Relaxed surfaces of YTh3C4 (R-3m)

Miller indices refer to the conventional cell with roughly a = 3.7 Å, c = 36.5 Å. A slab's termination, or an adsorbate's site, needn't be the most stable one. Unless it was free, the lattice is the bulk crystal's, which may come from another functional.

A (01-18) slab (16 C, 12 Th and 4 Y atoms), relaxed in r2SCAN:
32
Lattice="3.7466 0 0 0 14.919 0 0 0 23.6848" pbc="T T F"
Th 0 7.273 7.841
Th 0 0.022 7.919
Th 0 11.107 7.856
C 1.873 9.201 8.006
C 1.873 12.866 8.03
C 1.873 1.696 8.101
Y 0 3.572 8.054
C 1.873 5.545 8.057
C 0 7.367 10.392
C 0 11.033 10.356
C 0 14.79 10.399
Y 1.873 1.72 10.535
C 0 3.662 10.538
Th 1.873 5.395 10.499
Th 1.873 9.215 10.48
Th 1.873 13.04 10.54
Th 0 3.49 13.145
C 1.873 12.868 13.147
Th 0 7.316 13.205
Th 0 11.135 13.186
Y 0 14.81 13.15
C 1.873 1.74 13.286
C 1.873 5.498 13.329
C 1.873 9.163 13.292
C 0 10.985 15.628
Y 1.873 12.958 15.631
C 0 14.835 15.584
C 0 3.664 15.655
C 0 7.33 15.679
Th 1.873 1.589 15.766
Th 1.873 5.423 15.829
Th 1.873 9.257 15.844

A (0 1 -1 11) slab (40 C, 30 Th and 10 Y atoms), relaxed in r2SCAN with the first 30 atoms held:
80
Lattice="7.4932 0 0 1.8733 17.0074 0 0 0 27.2133" pbc="T T F"
Th 1.873 6.218 11.603
Th 5.62 6.218 11.603
C 3.747 8.04 11.872
C 7.493 8.04 11.872
Th 1.873 9.986 12.264
Th 5.62 9.986 12.264
C 3.747 11.72 12.447
C 7.493 11.72 12.447
Y 1.873 13.587 12.762
Y 5.62 13.587 12.762
C 3.747 15.455 13.077
C 7.493 15.455 13.077
Th 3.747 0.181 13.26
Th 7.493 0.181 13.26
C 1.873 2.127 13.652
C 5.62 2.127 13.652
Th 3.747 3.949 13.921
Th 7.493 3.949 13.921
C 1.873 5.77 14.191
C 5.62 5.77 14.191
Th 3.747 7.716 14.583
Th 7.493 7.716 14.583
C 1.873 9.45 14.766
C 5.62 9.45 14.766
Y 3.747 11.318 15.081
Y 7.493 11.318 15.081
C 1.873 13.185 15.396
C 5.62 13.185 15.396
Th 3.747 14.919 15.579
Th 7.493 14.919 15.579
Y 7.628 1.728 7.764
Y 4.047 1.421 8.034
C 2.118 2.85 8.428
C 5.763 3.141 8.374
C 6.016 0.083 8.626
Th 3.792 4.905 8.622
Th 7.502 5.004 8.624
C 1.938 6.539 9.143
C 5.679 6.563 9.137
Th 3.737 8.543 9.369
Th 7.483 8.557 9.365
C 6.918 0.267 9.565
C 5.638 10.177 9.744
C 1.87 10.189 9.753
Th 7.477 12.148 9.981
Th 3.724 12.173 9.973
C 1.861 13.852 10.353
C 5.558 13.872 10.351
Y 7.418 15.426 10.471
Y 3.657 15.507 10.513
C 0.24 0.619 10.56
Th 5.706 2.578 10.845
Th 1.944 2.577 10.884
C 7.533 4.214 11.068
C 3.839 4.271 11.085
C 5.615 16.882 15.865
C 1.895 16.868 15.983
Th 1.875 1.653 16.187
Th 5.623 1.674 16.229
C 7.458 3.539 16.613
C 3.8 3.546 16.651
Th 5.62 5.532 16.902
C 3.822 7.255 16.964
C 7.432 7.259 16.965
Th 1.872 5.52 17.075
Y 5.612 9.132 17.265
Y 1.867 9.19 17.265
C 3.736 11.019 17.48
C 7.512 11.023 17.482
Th 1.872 12.624 17.871
Th 5.621 12.615 17.862
C 3.765 14.719 18.095
C 7.489 14.703 18.078
Th 1.869 16.306 18.508
Th 5.642 16.302 18.517
C 5.598 1.226 18.694
C 1.875 1.259 18.708
Th 3.642 2.925 19.112
Th 7.593 2.913 19.104
C 1.857 4.353 19.173

A (01-15) slab (32 C, 24 Th and 8 Y atoms), relaxed in r2SCAN:
64
Lattice="7.4932 0 0 1.8733 13.3024 0 0 0 27.4778" pbc="T T F"
Y 1.873 12.758 8.069
C 3.531 11.194 8.486
C 7.71 11.195 8.485
Th 1.874 9.495 8.621
Th 5.623 9.85 8.575
C 3.745 7.706 9.115
C 7.489 7.719 9.117
Th 1.871 5.96 9.32
Th 5.621 6.029 9.29
C 3.741 4.192 9.828
C 7.49 4.187 9.809
Th 1.907 2.303 10.005
Th 5.588 2.321 10.008
C 7.495 0.571 10.21
C 3.746 0.683 10.6
Y 3.794 11.95 10.789
Y 7.443 11.954 10.786
C 5.621 10.176 10.971
C 1.874 10.032 11.203
Th 3.773 8.434 11.565
Th 7.466 8.433 11.564
C 1.877 6.414 11.781
C 5.617 6.435 11.778
Th 7.489 4.686 12.244
Th 3.751 4.705 12.253
C 1.847 2.812 12.487
C 5.646 2.81 12.483
Th 7.492 0.911 12.887
Th 3.749 0.918 12.975
C 7.552 12.516 13.348
C 3.688 12.518 13.351
Y 1.873 10.673 13.658
Y 5.621 10.655 13.82
C 3.806 8.811 14.127
C 7.435 8.813 14.129
Th 1.871 7.108 14.503
Th 5.621 7.115 14.591
C 3.773 5.214 14.991
C 7.467 5.216 14.995
Th 1.869 3.321 15.225
Th 5.625 3.341 15.234
C 3.743 1.612 15.697
C 7.496 1.591 15.7
Th 3.72 12.894 15.913
Th 7.52 12.896 15.914
C 5.619 11.297 16.275
C 1.872 11.153 16.507
Y 3.699 9.378 16.689
Y 7.543 9.374 16.692
C 1.874 7.343 16.878
C 5.618 7.455 17.267
Th 3.713 5.723 17.472
Th 7.525 5.706 17.47
C 1.879 3.835 17.65
C 5.624 3.839 17.669
Th 7.492 1.997 18.188
Th 3.749 2.067 18.157
C 1.875 0.321 18.363
C 5.624 0.308 18.361
Th 1.87 11.479 18.903
Th 5.62 11.834 18.857
C 3.962 10.135 18.992
C 7.277 10.134 18.993
Y 5.62 8.571 19.409
